Relaxed surfaces of Ca2Rh3Al5 (Ibam)

Miller indices refer to the conventional cell with roughly a = 9.8 Å, b = 12.8 Å, c = 5.7 Å. A slab's termination, or an adsorbate's site, needn't be the most stable one. Unless it was free, the lattice is the bulk crystal's, which may come from another functional.

A (010) slab (20 Al, 8 Ca and 12 Rh atoms), relaxed in r2SCAN with the first 16 atoms held:
40
Lattice="5.74 0 0 0 9.8137 0 0 0 29.0649" pbc="T T F"
Al 2.87 3.119 12.36
Al 0 6.695 12.36
Rh 2.87 0.796 13.229
Rh 0 9.018 13.229
Ca 0 2.184 13.26
Ca 2.87 7.629 13.26
Al 1.435 4.907 13.915
Al 4.305 4.907 13.915
Al 1.435 0 15.15
Al 4.305 0 15.15
Ca 2.87 2.722 15.805
Rh 0 4.111 15.835
Rh 2.87 5.703 15.835
Ca 0 7.091 15.805
Al 0 1.788 16.705
Al 2.87 8.026 16.705
Al 1.435 0 7.862
Al 4.305 0 7.862
Ca 2.87 2.526 9.383
Ca 0 7.288 9.383
Rh 0 1.033 9.473
Rh 2.87 8.78 9.473
Al 0 3.356 10.236
Al 2.87 6.457 10.236
Al 1.435 0 11.29
Al 4.305 0 11.29
Rh 1.435 4.907 11.408
Rh 4.305 4.907 11.408
Rh 1.435 0 17.657
Rh 4.305 0 17.657
Al 1.435 4.907 17.775
Al 4.305 4.907 17.775
Al 2.87 1.55 18.829
Al 0 8.263 18.829
Rh 2.87 3.874 19.591
Rh 0 5.94 19.591
Ca 0 2.381 19.682
Ca 2.87 7.433 19.682
Al 1.435 4.907 21.203
Al 4.305 4.907 21.203

A (100) slab (30 Al, 12 Ca and 18 Rh atoms), relaxed in r2SCAN:
60
Lattice="5.74 0 0 0 12.8102 0 0 0 29.2024" pbc="T T F"
Ca 2.87 4.765 7.622
Ca 0 8.045 7.622
Al 2.87 0.689 8.106
Al 0 12.121 8.106
Rh 0 4.566 9.015
Rh 2.87 8.244 9.015
Al 1.401 2.569 9.499
Al 4.339 2.569 9.499
Al 1.469 10.241 9.499
Al 4.271 10.241 9.499
Rh 1.435 0 9.941
Rh 4.305 0 9.941
Al 1.435 6.405 9.933
Al 4.305 6.405 9.933
Rh 2.87 4.453 10.462
Rh 0 8.357 10.462
Al 0 1.066 11.615
Al 2.87 11.745 11.615
Ca 0 4.364 11.884
Ca 2.87 8.446 11.884
Ca 2.87 1.983 12.343
Ca 0 10.827 12.343
Al 2.87 5.419 12.781
Al 0 7.392 12.781
Rh 0 1.936 13.871
Rh 2.87 10.874 13.871
Al 1.435 0 14.601
Al 4.305 0 14.601
Al 1.435 3.854 14.601
Al 4.305 3.854 14.601
Rh 1.435 6.405 14.601
Rh 4.305 6.405 14.601
Al 1.435 8.956 14.601
Al 4.305 8.956 14.601
Rh 2.87 1.936 15.331
Rh 0 10.874 15.331
Al 0 5.419 16.422
Al 2.87 7.392 16.422
Ca 0 1.983 16.859
Ca 2.87 10.827 16.859
Ca 2.87 4.364 17.319
Ca 0 8.446 17.319
Al 2.87 1.066 17.587
Al 0 11.745 17.587
Rh 0 4.453 18.741
Rh 2.87 8.357 18.741
Rh 1.435 0 19.261
Rh 4.305 0 19.261
Al 1.435 6.405 19.269
Al 4.305 6.405 19.269
Al 1.469 2.569 19.703
Al 4.271 2.569 19.703
Al 1.401 10.241 19.703
Al 4.339 10.241 19.703
Rh 2.87 4.566 20.187
Rh 0 8.244 20.187
Al 0 0.689 21.097
Al 2.87 12.121 21.097
Ca 0 4.765 21.58
Ca 2.87 8.045 21.58

A (101) slab (30 Al, 12 Ca and 18 Rh atoms), relaxed in r2SCAN:
60
Lattice="8.5638 0 0 -1.0172 8.5032 0 0 0 29.0804" pbc="T T F"
Rh 3.847 6.989 7.823
Ca 7.467 5.249 8.12
Al 1.285 2.863 8.201
Al 1.432 7.248 8.262
Rh 0.719 0.544 8.429
Ca 4.089 1.379 8.363
Al 7.261 2.038 8.517
Al 4.287 4.805 8.573
Al 5.894 7.921 8.692
Rh 1.881 4.961 9.166
Rh 5.701 3.395 9.948
Al 1.877 0.487 10.519
Ca 3.588 6.943 10.717
Al 3.283 3.621 10.794
Al 0.429 6.22 10.761
Rh 7.121 7.97 10.845
Al 6.176 1.102 10.872
Ca 0.111 3.022 11.062
Al 6.36 5.561 11.097
Rh 3.824 1.373 11.683
Rh 1.864 4.925 12.431
Al 7.879 0.728 13.023
Ca 5.522 3.299 13.139
Al 5.205 0.069 13.339
Al 2.355 2.634 13.324
Al -0.513 5.179 13.282
Rh 6.106 6.856 13.28
Ca 1.048 7.876 13.43
Al 3.828 5.841 13.659
Rh -0.026 2.842 14.139
Rh 3.725 1.326 14.942
Al 7.417 6.831 15.422
Al 7.058 4.099 15.742
Ca 1.634 4.796 15.651
Al 1.345 1.534 15.756
Rh 5.14 5.815 15.8
Al 3.195 7.493 15.798
Ca 6.741 0.869 15.941
Al 4.384 3.44 16.057
Rh 0.818 7.746 16.65
Rh -0.125 2.795 17.398
Ca 3.588 1.146 18.018
Al 4.886 7.111 17.983
Al 6.087 3.066 18.209
Rh 4.125 4.701 18.235
Al 0.416 0.548 18.286
Al 2.253 6.452 18.319
Ca 7.658 5.729 18.363
Al 1.822 3.682 18.561
Rh 6.562 0.773 19.133
Rh 0.801 7.71 19.915
Al 5.351 4.751 20.389
Al 6.958 7.866 20.508
Al 5.002 2.131 20.564
Ca 8.174 2.79 20.717
Rh 2.981 3.624 20.652
Al 1.25 5.424 20.819
Al 2.414 1.305 20.879
Ca 3.779 7.422 20.961
Rh 7.399 5.682 21.257

A (011) slab (20 Al, 8 Ca and 12 Rh atoms), relaxed in r2SCAN:
40
Lattice="8.5638 0 0 -2.9409 8.043 0 0 0 24.9914" pbc="T T F"
Al 5.346 2.434 7.638
Al 4.023 6.77 7.74
Ca 1.952 2.025 7.978
Rh 3.789 4.379 8.189
Rh 7.133 0.978 8.57
Al 1.599 5.435 8.627
Ca -1.725 4.754 8.925
Al 4.895 0.363 9.307
Rh -0.075 7.075 9.368
Al -2.473 7.787 9.582
Al 4.253 3.017 10.118
Al -0.182 2.333 10.311
Rh 1.845 3.737 10.541
Ca 3.67 6.159 10.787
Rh 6.14 1.681 11.185
Al 0.434 5.665 11.25
Ca 2.694 0.804 11.671
Rh -1.961 6.399 11.652
Al 5.957 4.02 12.034
Al 8.132 0.355 12.298
Al 3.225 3.68 12.693
Al 5.4 0.014 12.957
Ca 0.099 3.231 13.32
Rh 1.813 5.679 13.339
Al -0.582 6.412 13.741
Rh 5.217 2.353 13.807
Ca 4.746 5.918 14.205
Rh 0.948 0.297 14.45
Al 2.975 1.701 14.681
Al 7.104 1.017 14.873
Al 2.325 4.29 15.41
Rh -0.073 5.002 15.623
Al 6.462 3.672 15.684
Ca 1.577 7.323 16.066
Rh 4.223 3.057 16.421
Al -1.747 6.642 16.364
Rh 4.627 7.698 16.802
Ca 0.841 2.009 17.013
Al 4.393 5.308 17.252
Al 6.011 1.601 17.354

A (121) slab (30 Al, 12 Ca and 18 Rh atoms), relaxed in r2SCAN with the first 22 atoms held:
60
Lattice="8.5638 0 0 -3.6993 10.7504 0 0 0 26.5896" pbc="T T F"
Ca -1.713 6.002 11.242
Ca 0.844 8.905 11.429
Ca 3.002 3.145 11.644
Al 1.433 5.856 11.937
Al 6.178 3.01 12.315
Rh 4.328 8.385 12.315
Rh -0.028 3.861 12.45
Al 2.359 0.163 12.693
Al 4.102 5.909 12.679
Rh 4.732 1.02 12.815
Al 3.014 10.331 13.211
Al -1.96 8.302 13.379
Rh 0.021 6.863 13.774
Al 0.652 1.974 13.91
Al 2.395 7.72 13.897
Rh 4.782 4.022 14.139
Al -1.424 4.873 14.275
Rh -3.274 10.248 14.275
Al 3.321 2.027 14.652
Ca 1.752 4.738 14.946
Ca 0.21 9.728 15.161
Ca 6.467 1.881 15.348
Ca -0.99 5.354 7.605
Ca -2.583 10.134 7.777
Al -0.211 2.262 8.15
Rh 2.176 4.456 8.634
Al 0.898 9.827 8.567
Rh 6.774 0.281 8.736
Al 2.605 2.128 8.772
Al 5.332 7.193 8.909
Rh -0.867 8.093 8.968
Al 1.252 6.818 9.147
Al 4.624 4.468 9.341
Rh 6.723 3.183 9.796
Al 3.549 8.927 9.873
Al 0.427 4.039 10.083
Rh 2.932 0.222 10.174
Al 5.206 1.247 10.306
Rh 3.386 6.434 10.313
Al -2.3 9.04 10.751
Ca -0.205 0.952 11.059
Ca 4.959 6.931 15.531
Al 3.354 9.594 15.839
Rh 1.367 1.449 16.277
Al -0.452 6.636 16.284
Rh 1.821 7.661 16.415
Al 4.327 3.844 16.506
Al -2.495 9.707 16.716
Rh 6.594 4.7 16.793
Al 0.129 3.415 17.248
Al 3.502 1.065 17.443
Rh 1.921 10.54 17.622
Al 7.986 0.69 17.68
Al 2.149 5.755 17.818
Rh -2.021 7.602 17.854
Rh 2.578 3.427 17.956
Al 0.156 8.806 18.022
Al 4.965 5.621 18.44
Ca 3.637 8.5 18.813
Ca 5.743 2.529 18.985

A (010) slab (20 Al, 8 Ca and 12 Rh atoms), relaxed in r2SCAN with the first 24 atoms held:
40
Lattice="5.74 0 0 0 9.8137 0 0 0 29.0649" pbc="T T F"
Al 1.435 0 11.33
Al 4.305 0 11.33
Rh 1.435 4.907 11.33
Rh 4.305 4.907 11.33
Al 2.87 3.119 12.36
Al 0 6.695 12.36
Rh 2.87 0.796 13.229
Rh 0 9.018 13.229
Ca 0 2.184 13.26
Ca 2.87 7.629 13.26
Al 1.435 4.907 13.915
Al 4.305 4.907 13.915
Al 1.435 0 15.15
Al 4.305 0 15.15
Ca 2.87 2.722 15.805
Rh 0 4.111 15.835
Rh 2.87 5.703 15.835
Ca 0 7.091 15.805
Al 0 1.788 16.705
Al 2.87 8.026 16.705
Rh 1.435 0 17.735
Rh 4.305 0 17.735
Al 1.435 4.907 17.735
Al 4.305 4.907 17.735
Al 1.435 0 7.856
Al 4.305 0 7.856
Ca 2.87 2.521 9.39
Ca 0 7.292 9.39
Rh 0 0.998 9.487
Rh 2.87 8.816 9.487
Al 0 3.34 10.198
Al 2.87 6.474 10.198
Al 2.87 1.567 18.867
Al 0 8.247 18.867
Rh 2.87 3.909 19.578
Rh 0 5.905 19.578
Ca 0 2.385 19.675
Ca 2.87 7.428 19.675
Al 1.435 4.907 21.209
Al 4.305 4.907 21.209

A (010) slab (20 Al, 8 Ca and 12 Rh atoms), relaxed in r2SCAN with the first 20 atoms held:
40
Lattice="5.74 0 0 0 9.8137 0 0 0 29.0649" pbc="T T F"
Al 1.435 0 6.606
Al 4.305 0 6.606
Ca 2.87 2.521 8.14
Ca 0 7.292 8.14
Rh 0 0.998 8.237
Rh 2.87 8.816 8.237
Al 0 3.34 8.948
Al 2.87 6.474 8.948
Al 1.435 0 10.08
Al 4.305 0 10.08
Rh 1.435 4.907 10.08
Rh 4.305 4.907 10.08
Al 2.87 3.119 11.11
Al 0 6.695 11.11
Rh 2.87 0.796 11.979
Ca 0 2.184 12.01
Ca 2.87 7.629 12.01
Rh 0 9.018 11.979
Al 1.435 4.907 12.665
Al 4.305 4.907 12.665
Al 1.435 0 13.871
Al 4.305 0 13.871
Ca 2.87 2.743 14.615
Rh 0 4.136 14.601
Rh 2.87 5.678 14.601
Ca 0 7.07 14.615
Al 0 1.823 15.418
Al 2.87 7.99 15.418
Rh 1.435 0 16.365
Rh 4.305 0 16.365
Al 1.435 4.907 16.556
Al 4.305 4.907 16.556
Al 2.87 1.498 17.598
Al 0 8.316 17.598
Rh 2.87 3.822 18.34
Rh 0 5.992 18.34
Ca 0 2.36 18.417
Ca 2.87 7.454 18.417
Al 1.435 4.907 19.913
Al 4.305 4.907 19.913

A (010) slab with H added as an adsorbate (40 Al, 16 Ca, 1 H and 24 Rh atoms), relaxed in r2SCAN with the first 40 atoms held:
81
Lattice="5.74 9.8137 0 -5.74 9.8137 0 0 0 29.0649" pbc="T T F"
Al -4.305 9.814 6.606
Al -1.435 9.814 6.606
Al 1.435 9.814 6.606
Al 4.305 9.814 6.606
Ca 0 7.292 8.14
Ca -2.87 12.335 8.14
Ca 2.87 12.335 8.14
Ca 0 17.106 8.14
Rh 0 0.998 8.237
Rh -2.87 8.816 8.237
Rh 2.87 8.816 8.237
Rh 0 10.812 8.237
Al 0 3.34 8.948
Al -2.87 6.474 8.948
Al 2.87 6.474 8.948
Al 0 13.154 8.948
Rh -1.435 4.907 10.08
Rh 1.435 4.907 10.08
Al -4.305 9.814 10.08
Al -1.435 9.814 10.08
Al 1.435 9.814 10.08
Al 4.305 9.814 10.08
Rh -1.435 14.721 10.08
Rh 1.435 14.721 10.08
Al 0 6.695 11.11
Al -2.87 12.932 11.11
Al 2.87 12.932 11.11
Al 0 16.509 11.11
Ca 0 2.184 12.01
Ca -2.87 7.629 12.01
Ca 2.87 7.629 12.01
Rh 0 9.018 11.979
Rh -2.87 10.61 11.979
Rh 2.87 10.61 11.979
Ca 0 11.998 12.01
Rh 0 18.831 11.979
Al -1.435 4.907 12.665
Al 1.435 4.907 12.665
Al -1.435 14.721 12.665
Al 1.435 14.721 12.665
Al -4.315 9.806 13.861
Al -1.435 9.808 13.912
Al 1.444 9.819 13.86
Al 4.307 9.816 13.867
Rh -0.005 4.137 14.593
Rh -2.871 5.677 14.612
Rh 2.872 5.674 14.596
Ca 0 7.078 14.599
Ca -2.864 12.534 14.569
Ca 2.862 12.554 14.635
Rh 0 13.936 14.605
Ca 0.007 16.876 14.634
Al 0.005 1.831 15.413
Al -2.856 8.01 15.409
Al 2.875 7.984 15.403
Al -0.02 11.609 15.412
Rh -4.319 9.825 16.344
Rh 1.437 9.783 16.344
Rh 4.31 9.805 16.357
Al 1.438 4.883 16.531
Rh -1.43 9.811 16.512
Al -1.446 14.688 16.546
Al -1.425 4.913 16.558
Al 1.432 14.707 16.58
Al 0.062 8.242 17.611
Al 2.844 11.26 17.608
Al -2.939 11.397 17.553
Al 0.026 18.145 17.605
H -1.377 9.557 18.188
Rh 2.908 13.59 18.318
Rh -0.058 15.812 18.319
Ca -0.042 2.378 18.426
Rh 0.054 5.927 18.362
Ca 2.909 7.394 18.405
Ca -2.844 7.476 18.388
Ca -0.031 12.119 18.406
Rh -2.907 13.682 18.37
Al 1.431 14.708 19.821
Al -1.461 4.934 19.909
Al -1.407 14.671 19.941
Al 1.436 4.893 20.011

A (010) slab with H added as an adsorbate (40 Al, 16 Ca, 1 H and 24 Rh atoms), relaxed in r2SCAN with the first 40 atoms held:
81
Lattice="5.74 9.8137 0 -5.74 9.8137 0 0 0 29.0649" pbc="T T F"
Al -4.305 9.814 6.606
Al -1.435 9.814 6.606
Al 1.435 9.814 6.606
Al 4.305 9.814 6.606
Ca 0 7.292 8.14
Ca -2.87 12.335 8.14
Ca 2.87 12.335 8.14
Ca 0 17.106 8.14
Rh 0 0.998 8.237
Rh -2.87 8.816 8.237
Rh 2.87 8.816 8.237
Rh 0 10.812 8.237
Al 0 3.34 8.948
Al -2.87 6.474 8.948
Al 2.87 6.474 8.948
Al 0 13.154 8.948
Rh -1.435 4.907 10.08
Rh 1.435 4.907 10.08
Al -4.305 9.814 10.08
Al -1.435 9.814 10.08
Al 1.435 9.814 10.08
Al 4.305 9.814 10.08
Rh -1.435 14.721 10.08
Rh 1.435 14.721 10.08
Al 0 6.695 11.11
Al -2.87 12.932 11.11
Al 2.87 12.932 11.11
Al 0 16.509 11.11
Ca 0 2.184 12.01
Ca -2.87 7.629 12.01
Ca 2.87 7.629 12.01
Rh 0 9.018 11.979
Rh -2.87 10.61 11.979
Rh 2.87 10.61 11.979
Ca 0 11.998 12.01
Rh 0 18.831 11.979
Al -1.435 4.907 12.665
Al 1.435 4.907 12.665
Al -1.435 14.721 12.665
Al 1.435 14.721 12.665
Al -4.299 9.822 13.874
Al -1.437 9.816 13.865
Al 1.435 9.821 13.855
Al 4.297 9.83 13.874
Rh -0.001 4.156 14.641
Rh -2.85 5.681 14.612
Rh 2.862 5.687 14.601
Ca 0.001 7.071 14.625
Ca -2.875 12.571 14.632
Rh 0.002 13.968 14.589
Ca -0.001 16.906 14.57
Ca 2.874 12.578 14.663
Al 0.006 1.823 15.398
Al -2.871 7.99 15.422
Al 2.874 7.988 15.432
Al -0.008 11.656 15.403
Rh 1.46 9.844 16.325
Rh -4.301 9.816 16.372
Rh -1.436 9.831 16.351
Rh 4.329 9.805 16.366
Al -1.419 14.769 16.53
Al 1.425 14.786 16.537
Al -1.423 4.929 16.64
Al 1.445 4.933 16.608
Al 0.03 8.383 17.543
Al -2.856 11.308 17.606
Al 2.889 11.265 17.628
Al 0.016 18.091 17.577
Rh -2.746 13.633 18.336
Rh 2.721 13.587 18.314
Ca 0.013 2.321 18.365
Ca -2.858 7.501 18.426
Ca 0.012 12.177 18.414
Rh -0.01 15.779 18.36
Rh 0.098 6.144 18.466
Ca 2.899 7.472 18.453
H 0.432 7.557 19.293
Al -1.455 4.83 19.713
Al 1.472 4.765 19.85
Al -1.407 14.728 19.996
Al 1.43 14.741 19.966

A (010) slab with H added as an adsorbate (40 Al, 16 Ca, 1 H and 24 Rh atoms), relaxed in r2SCAN with the first 40 atoms held:
81
Lattice="5.74 9.8137 0 -5.74 9.8137 0 0 0 29.0649" pbc="T T F"
Al -4.305 9.814 6.606
Al -1.435 9.814 6.606
Al 1.435 9.814 6.606
Al 4.305 9.814 6.606
Ca 0 7.292 8.14
Ca -2.87 12.335 8.14
Ca 2.87 12.335 8.14
Ca 0 17.106 8.14
Rh 0 0.998 8.237
Rh -2.87 8.816 8.237
Rh 2.87 8.816 8.237
Rh 0 10.812 8.237
Al 0 3.34 8.948
Al -2.87 6.474 8.948
Al 2.87 6.474 8.948
Al 0 13.154 8.948
Rh -1.435 4.907 10.08
Rh 1.435 4.907 10.08
Al -4.305 9.814 10.08
Al -1.435 9.814 10.08
Al 1.435 9.814 10.08
Al 4.305 9.814 10.08
Rh -1.435 14.721 10.08
Rh 1.435 14.721 10.08
Al 0 6.695 11.11
Al -2.87 12.932 11.11
Al 2.87 12.932 11.11
Al 0 16.509 11.11
Ca 0 2.184 12.01
Ca -2.87 7.629 12.01
Ca 2.87 7.629 12.01
Rh 0 9.018 11.979
Rh -2.87 10.61 11.979
Rh 2.87 10.61 11.979
Ca 0 11.998 12.01
Rh 0 18.831 11.979
Al -1.435 4.907 12.665
Al 1.435 4.907 12.665
Al -1.435 14.721 12.665
Al 1.435 14.721 12.665
Al -4.307 9.826 13.892
Al -1.437 9.804 13.866
Al 1.437 9.804 13.866
Al 4.307 9.826 13.892
Rh 0 4.125 14.596
Rh -2.868 5.675 14.601
Rh 2.868 5.675 14.601
Ca 0 7.06 14.64
Ca -2.871 12.558 14.596
Ca 2.871 12.558 14.596
Rh 0 13.953 14.586
Ca 0 16.895 14.567
Al -2.882 7.99 15.431
Al 2.882 7.99 15.431
Al 0 11.642 15.394
Al 0 1.826 15.485
Rh -1.451 9.844 16.344
Rh 1.451 9.844 16.344
Rh -4.321 9.782 16.4
Rh 4.321 9.782 16.4
Al -1.423 14.726 16.531
Al 1.423 14.726 16.531
Al -1.418 4.884 16.566
Al 1.418 4.884 16.566
Al 0 8.367 17.568
Al -2.894 11.353 17.567
Al 2.894 11.353 17.567
Al 0 18.005 17.593
Rh 0 6.024 18.291
Rh -2.819 13.668 18.337
Rh 2.819 13.668 18.337
Ca -2.82 7.346 18.412
Ca 2.82 7.346 18.412
Ca 0 12.194 18.381
Rh 0 15.673 18.403
Ca 0 2.254 18.544
Al -1.346 4.784 19.883
Al 1.346 4.784 19.883
Al -1.464 14.683 20.006
Al 1.464 14.683 20.006
H 0 3.644 20.527

A (010) slab with S added as an adsorbate (40 Al, 16 Ca, 24 Rh and 1 S atoms), relaxed in r2SCAN with the first 40 atoms held:
81
Lattice="5.74 9.8137 0 -5.74 9.8137 0 0 0 29.0649" pbc="T T F"
Al -4.305 9.814 6.606
Al -1.435 9.814 6.606
Al 1.435 9.814 6.606
Al 4.305 9.814 6.606
Ca 0 7.292 8.14
Ca -2.87 12.335 8.14
Ca 2.87 12.335 8.14
Ca 0 17.106 8.14
Rh 0 0.998 8.237
Rh -2.87 8.816 8.237
Rh 2.87 8.816 8.237
Rh 0 10.812 8.237
Al 0 3.34 8.948
Al -2.87 6.474 8.948
Al 2.87 6.474 8.948
Al 0 13.154 8.948
Rh -1.435 4.907 10.08
Rh 1.435 4.907 10.08
Al -4.305 9.814 10.08
Al -1.435 9.814 10.08
Al 1.435 9.814 10.08
Al 4.305 9.814 10.08
Rh -1.435 14.721 10.08
Rh 1.435 14.721 10.08
Al 0 6.695 11.11
Al -2.87 12.932 11.11
Al 2.87 12.932 11.11
Al 0 16.509 11.11
Ca 0 2.184 12.01
Ca -2.87 7.629 12.01
Ca 2.87 7.629 12.01
Rh 0 9.018 11.979
Rh -2.87 10.61 11.979
Rh 2.87 10.61 11.979
Ca 0 11.998 12.01
Rh 0 18.831 11.979
Al -1.435 4.907 12.665
Al 1.435 4.907 12.665
Al -1.435 14.721 12.665
Al 1.435 14.721 12.665
Al -4.313 9.822 13.896
Al -1.438 9.802 13.879
Al 1.438 9.802 13.878
Al 4.313 9.822 13.896
Rh 0 4.124 14.585
Rh -2.868 5.669 14.594
Rh 2.868 5.668 14.594
Ca 0 7.057 14.611
Ca -2.868 12.548 14.564
Ca 2.868 12.548 14.564
Rh 0 13.937 14.572
Ca 0 16.892 14.566
Al -2.881 7.985 15.443
Al 2.881 7.984 15.443
Al 0 11.63 15.417
Al 0 1.845 15.534
Rh -4.312 9.797 16.403
Rh -1.446 9.821 16.368
Rh 1.445 9.82 16.367
Rh 4.311 9.796 16.402
Al -1.416 4.861 16.545
Al 1.415 4.861 16.545
Al -1.417 14.711 16.51
Al 1.417 14.71 16.51
Al -0.001 8.256 17.545
Al -2.891 11.407 17.53
Al 2.889 11.404 17.53
Al -0.001 18.012 17.573
Rh -0.001 5.9 18.312
Rh -2.824 13.717 18.325
Rh 2.824 13.714 18.323
Ca -2.814 7.28 18.415
Ca 2.813 7.278 18.416
Ca -0.001 12.141 18.405
Rh 0 15.681 18.361
Ca -0.002 2.098 18.713
Al -1.376 4.71 19.988
Al 1.372 4.709 19.988
Al -1.419 14.655 19.996
Al 1.421 14.656 19.996
S -0.002 3.384 21.241

A (010) slab with S added as an adsorbate (40 Al, 16 Ca, 24 Rh and 1 S atoms), relaxed in r2SCAN with the first 40 atoms held:
81
Lattice="5.74 9.8137 0 -5.74 9.8137 0 0 0 29.0649" pbc="T T F"
Al -4.305 9.814 6.606
Al -1.435 9.814 6.606
Al 1.435 9.814 6.606
Al 4.305 9.814 6.606
Ca 0 7.292 8.14
Ca -2.87 12.335 8.14
Ca 2.87 12.335 8.14
Ca 0 17.106 8.14
Rh 0 0.998 8.237
Rh -2.87 8.816 8.237
Rh 2.87 8.816 8.237
Rh 0 10.812 8.237
Al 0 3.34 8.948
Al -2.87 6.474 8.948
Al 2.87 6.474 8.948
Al 0 13.154 8.948
Rh -1.435 4.907 10.08
Rh 1.435 4.907 10.08
Al -4.305 9.814 10.08
Al -1.435 9.814 10.08
Al 1.435 9.814 10.08
Al 4.305 9.814 10.08
Rh -1.435 14.721 10.08
Rh 1.435 14.721 10.08
Al 0 6.695 11.11
Al -2.87 12.932 11.11
Al 2.87 12.932 11.11
Al 0 16.509 11.11
Ca 0 2.184 12.01
Ca -2.87 7.629 12.01
Ca 2.87 7.629 12.01
Rh 0 9.018 11.979
Rh -2.87 10.61 11.979
Rh 2.87 10.61 11.979
Ca 0 11.998 12.01
Rh 0 18.831 11.979
Al -1.435 4.907 12.665
Al 1.435 4.907 12.665
Al -1.435 14.721 12.665
Al 1.435 14.721 12.665
Al -4.305 9.814 13.896
Al -1.427 9.817 13.856
Al 1.435 9.814 13.858
Al 4.297 9.81 13.856
Rh 0.009 4.124 14.607
Rh -2.879 5.69 14.607
Rh 2.853 5.66 14.601
Ca -0.007 7.061 14.613
Ca 2.877 12.567 14.613
Rh 0.017 13.967 14.601
Ca -2.882 12.524 14.688
Ca 0.012 16.917 14.688
Al 2.845 7.979 15.376
Al 0.025 11.649 15.376
Al -0.032 1.823 15.455
Al -2.838 7.99 15.455
Rh 1.435 9.814 16.345
Rh 4.295 9.771 16.335
Rh -1.425 9.856 16.335
Rh -4.305 9.814 16.361
Al -1.435 14.721 16.502
Al -1.435 4.907 16.559
Al 1.419 4.886 16.591
Al 1.451 14.741 16.591
Al -0.037 8.346 17.577
Al 2.907 11.281 17.577
Al -2.86 11.241 17.754
Al -0.01 18.2 17.754
Rh -0.039 6.03 18.33
Rh -2.75 13.646 18.308
Rh 2.909 13.597 18.33
Rh -0.12 15.795 18.308
Ca 2.839 7.447 18.377
Ca 0.031 12.18 18.377
Ca -0.002 2.263 18.544
Ca -2.868 7.55 18.544
S -4.305 9.814 19.1
Al 1.462 4.886 19.799
Al 1.408 14.741 19.799
Al -1.435 4.907 19.9
Al -1.435 14.721 19.997

A (010) slab (40 Al, 16 Ca and 24 Rh atoms), relaxed in r2SCAN with the first 40 atoms held:
80
Lattice="5.74 9.8137 0 -5.74 9.8137 0 0 0 29.0649" pbc="T T F"
Al -4.305 9.814 6.606
Al -1.435 9.814 6.606
Al 1.435 9.814 6.606
Al 4.305 9.814 6.606
Ca 0 7.292 8.14
Ca -2.87 12.335 8.14
Ca 2.87 12.335 8.14
Ca 0 17.106 8.14
Rh 0 0.998 8.237
Rh -2.87 8.816 8.237
Rh 2.87 8.816 8.237
Rh 0 10.812 8.237
Al 0 3.34 8.948
Al -2.87 6.474 8.948
Al 2.87 6.474 8.948
Al 0 13.154 8.948
Rh -1.435 4.907 10.08
Rh 1.435 4.907 10.08
Al -4.305 9.814 10.08
Al -1.435 9.814 10.08
Al 1.435 9.814 10.08
Al 4.305 9.814 10.08
Rh -1.435 14.721 10.08
Rh 1.435 14.721 10.08
Al 0 6.695 11.11
Al -2.87 12.932 11.11
Al 2.87 12.932 11.11
Al 0 16.509 11.11
Ca 0 2.184 12.01
Ca -2.87 7.629 12.01
Ca 2.87 7.629 12.01
Rh 0 9.018 11.979
Rh -2.87 10.61 11.979
Rh 2.87 10.61 11.979
Ca 0 11.998 12.01
Rh 0 18.831 11.979
Al -1.435 4.907 12.665
Al 1.435 4.907 12.665
Al -1.435 14.721 12.665
Al 1.435 14.721 12.665
Al -4.306 9.815 13.874
Al -1.434 9.811 13.873
Al 1.434 9.811 13.873
Al 4.306 9.816 13.874
Rh 0 4.135 14.604
Rh -2.87 5.674 14.602
Rh 2.87 5.674 14.602
Ca 0 7.066 14.616
Ca -2.87 12.555 14.611
Ca 2.87 12.555 14.611
Rh 0 13.949 14.602
Ca 0 16.883 14.612
Al 0 1.821 15.427
Al -2.869 7.99 15.416
Al 2.869 7.99 15.416
Al 0 11.637 15.42
Rh -4.305 9.808 16.371
Rh -1.438 9.818 16.365
Rh 1.438 9.818 16.365
Rh 4.304 9.808 16.371
Al -1.436 4.902 16.561
Al 1.436 4.902 16.561
Al -1.434 14.716 16.557
Al 1.433 14.716 16.557
Al 0 8.325 17.594
Al -2.873 11.322 17.592
Al 2.872 11.321 17.592
Al 0 18.117 17.6
Rh 0 6.004 18.333
Ca 0 2.358 18.421
Ca -2.867 7.453 18.416
Ca 2.867 7.452 18.415
Ca 0 12.186 18.413
Rh -2.866 13.643 18.352
Rh 2.866 13.643 18.352
Rh 0 15.789 18.356
Al -1.42 4.904 19.917
Al 1.419 4.903 19.917
Al -1.446 14.729 19.934
Al 1.445 14.729 19.933
